Relaxed structures: P42/mnm SnO2(101) on Cmc21 Al4CO4(010)

2 cells of SnO2(101) on 1 of Al4CO4(010), with [10-1] along [100]; the film is strained by +0.0% and −4.5% in the plane and +2.1% along its normal. The learned potential PET-MAD placed the film on the substrate, for up to three pairs of terminations. DFT then relaxed up to 6 Å on each side of the interface, with the rest of the substrate held and the rest of the film rigid, and the same atoms of each slab alone.

The interface (40 Al, 10 C, 96 O and 28 Sn atoms), relaxed in r2SCAN+rVV10:
174
Lattice="5.7319 0 0 0 9.0732 0 0 0 53.76" pbc="T T F"
O 2.862 0.694 6.864
C 5.728 2.744 7.378
Al 1.529 1.727 7.643
Al 4.195 1.728 7.643
Al 2.863 8.577 8.319
O 2.862 2.646 8.473
O 1.36 0.247 8.745
O 4.367 0.248 8.745
Al 0.001 4.031 8.685
O 2.864 7.087 9.295
O 1.375 4.737 9.586
O 4.356 4.735 9.587
Al 5.729 9.025 9.754
Al 2.865 3.7 9.863
Al 1.549 6.362 10.37
Al 4.18 6.361 10.37
O 5.731 1.394 10.805
C 5.729 7.387 10.77
O 2.864 5.92 11.578
C 2.865 2.945 11.657
Al 1.32 1.898 11.949
Al 4.411 1.9 11.95
Al 0 8.337 12.47
O 1.462 0.299 12.773
O 4.27 0.299 12.773
O 0 2.708 12.837
Al 2.866 4.527 12.815
O 0 7.245 13.83
O 1.462 4.835 13.894
O 4.27 4.835 13.894
Al 2.866 9.064 13.852
Al 0 3.8 14.197
Al 1.311 6.432 14.735
Al 4.421 6.432 14.735
O 2.866 1.405 14.982
C 2.866 7.48 14.99
C 0 2.943 15.927
O 0 5.942 15.935
Al 1.555 1.895 16.183
Al 4.177 1.895 16.183
Al 2.866 8.337 16.72
O 1.404 0.299 17.023
O 4.327 0.299 17.023
O 2.866 2.708 17.087
Al 0 4.527 17.065
O 1.404 4.835 18.144
O 4.327 4.835 18.144
O 2.866 7.245 18.08
Al 0 9.064 18.102
Al 2.866 3.8 18.447
Al 1.555 6.432 18.985
Al 4.177 6.432 18.985
O 0 1.405 19.232
C 0 7.48 19.24
C 2.866 2.943 20.177
O 2.866 5.942 20.185
Al 1.311 1.895 20.433
Al 4.421 1.895 20.433
Al 0 8.337 20.97
O 1.462 0.299 21.273
O 4.27 0.299 21.273
O 0 2.708 21.337
Al 2.866 4.527 21.315
O 0 7.245 22.33
O 1.462 4.835 22.394
O 4.27 4.835 22.394
Al 2.866 9.064 22.352
Al 5.729 3.788 22.689
Al 1.317 6.439 23.243
Al 4.413 6.44 23.232
C 2.869 7.502 23.503
O 2.859 1.312 23.611
C 5.714 2.842 24.371
O 5.722 5.923 24.418
Al 1.533 1.844 24.789
Al 4.167 1.847 24.8
Al 2.857 8.407 25.246
Al 5.729 4.425 25.439
O 1.359 0.285 25.689
O 2.844 2.619 25.728
O 4.346 0.319 25.753
O 1.426 4.721 26.398
O 2.767 7.122 26.406
O 4.341 4.731 26.482
Al 0.021 0.065 26.929
Al 2.882 3.814 27.027
Al 4.117 6.331 27.211
Al 1.448 6.288 27.256
C 5.65 7.337 27.759
O 0.459 1.257 28.288
O 2.803 5.559 28.27
O 3.331 2.845 28.511
O 3.335 8.644 28.838
O 0.534 4.322 28.931
Sn 2.348 1.085 29.55
Sn 5.207 2.778 29.563
Sn 4.888 7.601 29.758
Sn 1.964 5.174 30.049
O 3.75 6.16 30.629
O 3.956 1.704 30.679
O 1.079 2.119 30.654
O 0.886 6.687 30.651
O 2.329 8.967 31.536
O 5.291 3.957 31.557
O 5.196 8.504 31.562
O 2.43 4.253 31.718
Sn 3.913 0.725 32.48
Sn 1.057 2.978 32.524
Sn 4.059 5.291 32.47
Sn 1.136 7.628 32.451
O 5.565 1.624 33.327
O 5.649 6.227 33.332
O 2.77 6.664 33.294
O 2.698 2.074 33.362
O 1.224 3.908 34.343
O 4.086 4.392 34.342
O 1.224 8.445 34.343
O 4.086 8.929 34.342
Sn 0.005 0.749 35.187
Sn 2.87 3.018 35.185
Sn 0.005 5.286 35.187
Sn 2.87 7.554 35.185
O 1.657 1.641 36.03
O 4.519 2.128 36.027
O 1.657 6.178 36.03
O 4.519 6.665 36.027
O 3.016 3.908 37.056
O 0.146 4.392 37.054
O 3.016 8.445 37.056
O 0.146 8.929 37.054
Sn 1.797 0.749 37.899
Sn 4.662 3.018 37.898
Sn 1.797 5.286 37.899
Sn 4.662 7.554 37.898
O 3.45 1.641 38.743
O 0.579 2.128 38.74
O 3.45 6.178 38.743
O 0.579 6.665 38.74
O 4.808 3.908 39.769
O 1.938 4.392 39.767
O 4.808 8.445 39.769
O 1.938 8.929 39.767
Sn 3.589 0.749 40.612
Sn 0.722 3.018 40.611
Sn 3.589 5.286 40.612
Sn 0.722 7.554 40.611
O 5.242 1.641 41.456
O 2.371 2.128 41.452
O 5.242 6.178 41.456
O 2.371 6.665 41.452
O 0.848 3.917 42.469
O 3.71 4.39 42.47
O 0.848 8.454 42.469
O 3.71 8.926 42.47
Sn 5.346 0.716 43.326
Sn 2.48 3.05 43.325
Sn 5.346 5.252 43.326
Sn 2.48 7.586 43.325
O 1.268 1.639 44.096
O 4.136 2.131 44.093
O 1.268 6.175 44.096
O 4.136 6.668 44.093
O 2.61 3.888 45.252
O 5.474 4.417 45.254
O 2.61 8.424 45.252
O 5.474 8.954 45.254
Sn 1.451 0.924 45.997
Sn 4.317 2.84 45.995
Sn 1.451 5.461 45.997
Sn 4.317 7.376 45.995
O 3.082 1.568 46.909
O 0.218 2.2 46.908
O 3.082 6.105 46.909
O 0.218 6.736 46.908

The strained slab of P42/mnm SnO2(101) alone (56 O and 28 Sn atoms), relaxed in r2SCAN+rVV10:
84
Lattice="5.7319 0 0 0 9.0732 0 0 0 32" pbc="T T F"
O 3.389 3.833 7.004
O 0.523 4.466 7.002
O 3.389 8.37 7.004
O 0.523 9.003 7.003
Sn 2.156 0.573 7.907
Sn 5.022 3.19 7.907
Sn 2.156 5.109 7.906
Sn 5.022 7.727 7.908
O 3.864 1.614 8.646
O 0.996 2.149 8.646
O 3.863 6.15 8.646
O 0.998 6.686 8.646
O 5.196 3.904 9.801
O 2.329 4.396 9.8
O 5.196 8.441 9.802
O 2.329 8.932 9.801
Sn 3.985 0.779 10.576
Sn 1.12 2.984 10.575
Sn 3.985 5.316 10.576
Sn 1.12 7.521 10.576
O 5.624 1.643 11.426
O 2.757 2.12 11.425
O 5.623 6.181 11.426
O 2.757 6.656 11.425
O 1.228 3.908 12.445
O 4.089 4.392 12.443
O 1.228 8.444 12.445
O 4.089 8.928 12.443
Sn 0.009 0.749 13.288
Sn 2.874 3.017 13.287
Sn 0.009 5.285 13.288
Sn 2.874 7.554 13.287
O 1.661 1.64 14.131
O 4.523 2.128 14.128
O 1.661 6.177 14.131
O 4.523 6.664 14.128
O 3.02 3.908 15.157
O 0.149 4.392 15.156
O 3.02 8.444 15.157
O 0.149 8.928 15.156
Sn 1.8 0.749 16
Sn 4.666 3.017 15.999
Sn 1.8 5.285 16
Sn 4.666 7.554 15.999
O 3.453 1.64 16.844
O 0.583 2.128 16.841
O 3.453 6.177 16.844
O 0.583 6.664 16.841
O 4.812 3.908 17.87
O 1.941 4.392 17.868
O 4.812 8.444 17.87
O 1.941 8.928 17.868
Sn 3.592 0.749 18.713
Sn 0.726 3.017 18.712
Sn 3.592 5.285 18.713
Sn 0.726 7.554 18.712
O 5.245 1.64 19.557
O 2.375 2.128 19.554
O 5.245 6.177 19.557
O 2.375 6.664 19.554
O 0.851 3.916 20.57
O 3.714 4.389 20.571
O 0.851 8.453 20.57
O 3.714 8.926 20.571
Sn 5.35 0.715 21.427
Sn 2.484 3.049 21.426
Sn 5.35 5.252 21.427
Sn 2.484 7.586 21.426
O 1.271 1.638 22.197
O 4.14 2.131 22.195
O 1.271 6.175 22.197
O 4.14 6.667 22.195
O 2.614 3.887 23.353
O 5.478 4.417 23.356
O 2.614 8.424 23.353
O 5.478 8.953 23.356
Sn 1.455 0.923 24.098
Sn 4.321 2.839 24.096
Sn 1.455 5.46 24.098
Sn 4.321 7.376 24.096
O 3.085 1.568 25.01
O 0.221 2.199 25.009
O 3.085 6.104 25.01
O 0.221 6.736 25.009
